Relaxed surfaces of Zr3TiC4 (Cmmm)

Miller indices refer to the conventional cell with roughly a = 6.5 Å, b = 9.2 Å, c = 3.3 Å. A slab's termination, or an adsorbate's site, needn't be the most stable one. Unless it was free, the lattice is the bulk crystal's, which may come from another functional.

A (010) slab (12 C, 3 Ti and 9 Zr atoms), relaxed in r2SCAN with the first 8 atoms held:
24
Lattice="3.2753 0 0 0 6.539 0 0 0 26.6018" pbc="T T F"
C 0 3.269 12.123
C 0 0 12.211
Zr 1.638 1.635 12.167
Zr 1.638 4.904 12.167
Ti 0 0 14.479
C 1.638 1.573 14.479
Zr 0 3.269 14.479
C 1.638 4.966 14.479
C 0 0 7.55
Zr 1.638 1.65 7.624
C 0 3.269 7.61
Zr 1.638 4.889 7.624
C 1.638 1.697 9.841
C 1.638 4.842 9.841
Zr 0 0 9.879
Ti 0 3.269 9.878
C 0 0 16.792
Zr 1.638 1.622 16.771
C 0 3.269 16.836
Zr 1.638 4.917 16.771
Ti 0 3.269 18.929
Zr 0 0 19.067
C 1.638 1.71 19.098
C 1.638 4.829 19.098

A (201) slab (20 C, 5 Ti and 15 Zr atoms), relaxed in r2SCAN:
40
Lattice="6.5415 0 0 0.0066 6.5414 0 0 0 24.3434" pbc="T T F"
C 6.507 3.309 7.54
C 3.315 6.503 7.54
Zr 1.645 1.643 7.618
Zr 4.904 1.641 7.586
C 3.315 3.311 7.635
Zr 1.646 4.902 7.586
C 6.516 6.51 7.569
Ti 4.897 4.892 7.747
C 4.877 1.665 9.832
C 1.67 4.875 9.832
C 4.88 4.875 9.822
Zr 0.006 0.006 9.879
Zr 3.266 0.006 9.871
C 1.669 1.667 9.873
Zr 0.01 3.266 9.871
Ti 3.267 3.264 9.866
C 3.238 3.235 12.122
C 0.03 0.03 12.221
C 3.235 0.03 12.172
Ti 1.634 1.632 12.172
Zr 4.905 1.632 12.172
C 0.033 3.235 12.172
Zr 1.637 4.903 12.172
Zr 4.908 4.903 12.172
Ti 0.001 0.001 14.477
C 1.6 1.598 14.471
C 4.933 1.6 14.511
Zr 3.262 3.259 14.464
Zr 6.544 3.259 14.473
C 1.605 4.931 14.511
C 4.936 4.931 14.521
Zr 3.265 6.541 14.473
Ti 4.919 4.914 16.596
Zr 1.623 1.622 16.726
C 6.502 6.495 16.709
Zr 4.906 1.624 16.758
C 3.3 3.297 16.775
C 6.501 3.303 16.803
Zr 1.629 4.904 16.758
C 3.309 6.498 16.803

A (201) slab (16 C, 4 Ti and 12 Zr atoms), relaxed in RPBE:
32
Lattice="6.5754 0 0 0.0062 6.5754 0 0 0 22.0637" pbc="T T F"
C 6.541 3.325 7.521
C 3.331 6.537 7.521
Zr 1.654 1.652 7.626
Zr 4.929 1.65 7.591
C 3.329 3.326 7.621
Zr 1.655 4.927 7.591
C 6.548 6.542 7.55
Ti 4.923 4.918 7.747
C 4.905 4.9 9.838
Zr 0.005 0.005 9.88
Zr 3.282 0.006 9.89
C 1.677 1.676 9.889
C 4.902 1.673 9.856
Zr 0.009 3.282 9.89
Ti 3.284 3.281 9.876
C 1.678 4.901 9.856
C 0.028 0.028 12.225
C 3.255 0.028 12.208
Ti 1.649 1.648 12.187
Zr 4.924 1.646 12.174
C 0.031 3.255 12.208
C 3.256 3.253 12.175
Zr 1.651 4.922 12.174
Zr 4.928 4.923 12.183
Ti 0.01 0.01 14.317
C 1.604 1.602 14.442
Zr 3.279 3.276 14.438
Zr 3.278 0.001 14.473
C 4.968 1.603 14.543
Zr 0.004 3.278 14.473
C 1.608 4.966 14.543
C 4.966 4.961 14.514

A (201) slab with O added as an adsorbate (16 C, 1 O, 4 Ti and 12 Zr atoms), relaxed in RPBE with the first 16 atoms held:
33
Lattice="6.5754 0 0 0.0062 6.5754 0 0 0 22.0637" pbc="T T F"
Zr 4.929 1.65 6.341
C 6.541 3.325 6.271
Zr 1.655 4.927 6.341
C 3.331 6.537 6.271
C 6.548 6.542 6.3
Zr 1.654 1.652 6.376
C 3.329 3.326 6.371
Ti 4.923 4.918 6.497
Zr 0.005 0.005 8.63
Zr 3.282 0.006 8.64
C 1.677 1.676 8.639
C 4.902 1.673 8.606
Zr 0.009 3.282 8.64
Ti 3.284 3.281 8.626
C 1.678 4.901 8.606
C 4.905 4.9 8.588
Ti 1.657 1.675 10.91
Zr 4.924 1.656 10.923
C 3.248 3.254 10.918
Zr 1.653 4.924 10.918
C 0.029 0.031 10.976
C 3.255 0.029 10.964
C 0.043 3.256 10.953
Zr 4.927 4.908 10.963
Ti 0.047 0.087 13.031
Zr 3.226 0.044 13.201
C 5.006 1.521 13.244
C 1.621 1.628 13.179
Zr 0.015 3.269 13.242
Zr 3.271 3.284 13.221
C 1.636 4.937 13.285
C 4.994 4.984 13.268
O 4.897 4.282 14.46

A (201) slab with O added as an adsorbate (16 C, 1 O, 4 Ti and 12 Zr atoms), relaxed in RPBE with the first 16 atoms held:
33
Lattice="6.5754 0 0 0.0062 6.5754 0 0 0 22.0637" pbc="T T F"
Zr 4.929 1.65 6.341
C 6.541 3.325 6.271
Zr 1.655 4.927 6.341
C 3.331 6.537 6.271
C 6.548 6.542 6.3
Zr 1.654 1.652 6.376
C 3.329 3.326 6.371
Ti 4.923 4.918 6.497
Zr 0.005 0.005 8.63
Zr 3.282 0.006 8.64
C 1.677 1.676 8.639
C 4.902 1.673 8.606
Zr 0.009 3.282 8.64
Ti 3.284 3.281 8.626
C 1.678 4.901 8.606
C 4.905 4.9 8.588
Zr 4.92 1.664 10.904
C 3.259 3.259 10.923
Zr 1.652 4.9 10.942
Zr 4.926 4.923 10.931
C 0.025 0.027 10.982
C 3.261 0.027 10.968
Ti 1.647 1.657 10.951
C 0.023 3.262 10.954
Ti 6.56 0.076 13.04
C 1.579 1.544 13.124
Zr 3.329 0.047 13.202
Zr 3.287 3.286 13.234
C 4.953 1.637 13.286
Zr 6.571 3.276 13.255
C 4.939 4.938 13.259
C 1.573 5.032 13.347
O 1.654 4.196 14.478

A (201) slab with O added as an adsorbate (16 C, 1 O, 4 Ti and 12 Zr atoms), relaxed in RPBE with the first 16 atoms held:
33
Lattice="6.5754 0 0 0.0062 6.5754 0 0 0 22.0637" pbc="T T F"
Zr 4.929 1.65 6.341
C 6.541 3.325 6.271
Zr 1.655 4.927 6.341
C 3.331 6.537 6.271
C 6.548 6.542 6.3
Zr 1.654 1.652 6.376
C 3.329 3.326 6.371
Ti 4.923 4.918 6.497
Zr 0.005 0.005 8.63
Zr 3.282 0.006 8.64
C 1.677 1.676 8.639
C 4.902 1.673 8.606
Zr 0.009 3.282 8.64
Ti 3.284 3.281 8.626
C 1.678 4.901 8.606
C 4.905 4.9 8.588
Ti 1.667 1.666 10.913
Zr 4.925 1.654 10.92
C 3.252 3.249 10.918
Zr 1.659 4.923 10.92
C 0.033 0.033 10.976
C 3.253 0.038 10.963
C 0.041 3.253 10.963
Zr 4.921 4.916 10.968
Ti 0.069 0.069 13.025
Zr 3.246 0.024 13.227
C 1.632 1.63 13.171
Zr 0.027 3.246 13.227
Zr 3.277 3.274 13.218
C 5 4.995 13.217
C 4.981 1.58 13.27
C 1.585 4.979 13.27
O 4.611 4.607 14.473
